Relaxed structures: Fm-3m Au(100) on Pnma IrGe(001)

7 cells of Au(100) on 3 of IrGe(001), with [01-3] along [1-10]; the film is strained by +3.0% and −2.8% in the plane and −0.4% along its normal. The learned potential PET-MAD placed the film on the substrate, for up to three pairs of terminations. DFT then relaxed up to 6 Å on each side of the interface, with the rest of the substrate held and the rest of the film rigid, and the same atoms of each slab alone.

The interface (Au42Ge24Ir24), relaxed in r2SCAN+rVV10:
90
Lattice="3.5508 5.5598 0 -7.1016 5.5598 0 0 0 38.4" pbc="T T F"
Ge 0.889 1.665 7.602
Ge -2.661 7.224 7.602
Ge 0.889 7.224 7.602
Ir -4.441 5.581 8.308
Ir -0.89 5.581 8.308
Ir 2.661 5.581 8.308
Ir -0.887 2.823 8.744
Ir -4.438 8.383 8.744
Ir -0.887 8.383 8.744
Ge -2.663 4.479 9.569
Ge 0.888 4.479 9.569
Ge -2.663 10.038 9.569
Ge -0.888 1.095 10.542
Ge -4.439 6.654 10.542
Ge -0.888 6.654 10.542
Ir -2.665 2.783 11.353
Ir 0.886 2.783 11.353
Ir -2.665 8.342 11.353
Ir -6.215 5.566 11.871
Ir -2.664 5.566 11.871
Ir 0.887 5.566 11.871
Ge -4.439 3.842 12.703
Ge -0.888 3.842 12.703
Ge -4.439 9.402 12.703
Ge 0.888 1.718 13.676
Ge -2.663 7.277 13.676
Ge 0.888 7.277 13.676
Ir -0.902 5.552 14.45
Ir -4.454 5.564 14.493
Ir 2.683 5.562 14.498
Ir -0.891 2.778 15.038
Ir -4.427 8.341 15.027
Ir -0.901 8.349 15.002
Ge -2.684 4.466 15.835
Ge 0.886 4.512 15.805
Ge -2.664 10.072 15.883
Ge -0.912 6.612 16.689
Ge -0.977 1.117 16.824
Ge -4.399 6.636 16.793
Ir 0.913 2.767 17.543
Ir -2.899 2.764 17.688
Ir -2.568 8.366 17.696
Ir -2.603 5.614 18.073
Ir 0.801 5.608 18.138
Ir -6.245 5.676 18.141
Ge -0.945 3.787 18.654
Ge -4.47 9.536 18.702
Ge -4.476 4.112 18.94
Au -1.134 6.994 19.957
Au 1.273 2.039 20.218
Au 2.597 5.922 20.466
Au -2.37 2.798 20.593
Au -3.743 5.734 20.677
Au -3.085 8.796 20.684
Au 0.013 4.63 20.814
Au -5.982 5.686 22.47
Au -0.376 2.477 22.624
Au 2.129 4.071 22.648
Au -0.938 8.882 22.551
Au -1.985 4.86 22.718
Au 0.606 6.551 22.694
Au -3.448 7.271 22.896
Au -2.434 2.914 24.735
Au 0.116 4.517 24.702
Au -4.004 5.266 24.729
Au 2.65 6.093 24.683
Au -1.384 6.899 24.742
Au -5.543 7.666 24.732
Au -2.928 9.316 24.722
Au -0.41 2.524 26.764
Au 2.126 4.113 26.764
Au -1.932 4.907 26.764
Au -5.99 5.701 26.764
Au 0.604 6.496 26.764
Au -3.454 7.29 26.764
Au -0.918 8.878 26.764
Au -2.444 2.917 28.825
Au 0.093 4.505 28.825
Au -3.965 5.3 28.825
Au 2.629 6.094 28.825
Au -1.429 6.888 28.825
Au -5.487 7.682 28.825
Au -2.951 9.271 28.825
Au -0.414 2.52 30.86
Au 2.122 4.109 30.86
Au -1.936 4.903 30.86
Au -5.994 5.697 30.86
Au 0.6 6.491 30.86
Au -3.458 7.286 30.86
Au -0.922 8.874 30.86

The strained slab of Fm-3m Au(100) alone (Au42), relaxed in r2SCAN+rVV10:
42
Lattice="3.5508 5.5598 0 -7.1016 5.5598 0 0 0 24" pbc="T T F"
Au -2.489 2.948 6.925
Au 0.047 4.537 6.925
Au -4.011 5.331 6.925
Au 2.583 6.125 6.925
Au -1.475 6.919 6.925
Au -5.533 7.713 6.925
Au -2.996 9.302 6.925
Au -0.46 2.551 8.935
Au 2.076 4.139 8.935
Au -1.982 4.934 8.935
Au -6.04 5.728 8.935
Au 0.554 6.522 8.935
Au -3.504 7.316 8.935
Au -0.968 8.905 8.935
Au -2.489 2.948 10.985
Au 0.047 4.537 10.985
Au -4.011 5.331 10.985
Au 2.583 6.125 10.985
Au -1.475 6.92 10.985
Au -5.533 7.714 10.985
Au -2.996 9.302 10.985
Au -0.459 2.551 13.023
Au 2.077 4.14 13.023
Au -1.981 4.934 13.023
Au -6.039 5.728 13.023
Au 0.555 6.522 13.023
Au -3.503 7.317 13.023
Au -0.967 8.905 13.023
Au -2.493 2.943 15.084
Au 0.044 4.532 15.084
Au -4.014 5.326 15.084
Au 2.58 6.12 15.084
Au -1.478 6.915 15.084
Au -5.536 7.709 15.084
Au -3 9.297 15.084
Au -0.463 2.547 17.119
Au 2.073 4.135 17.119
Au -1.985 4.929 17.119
Au -6.043 5.724 17.119
Au 0.551 6.518 17.119
Au -3.507 7.312 17.119
Au -0.971 8.901 17.119
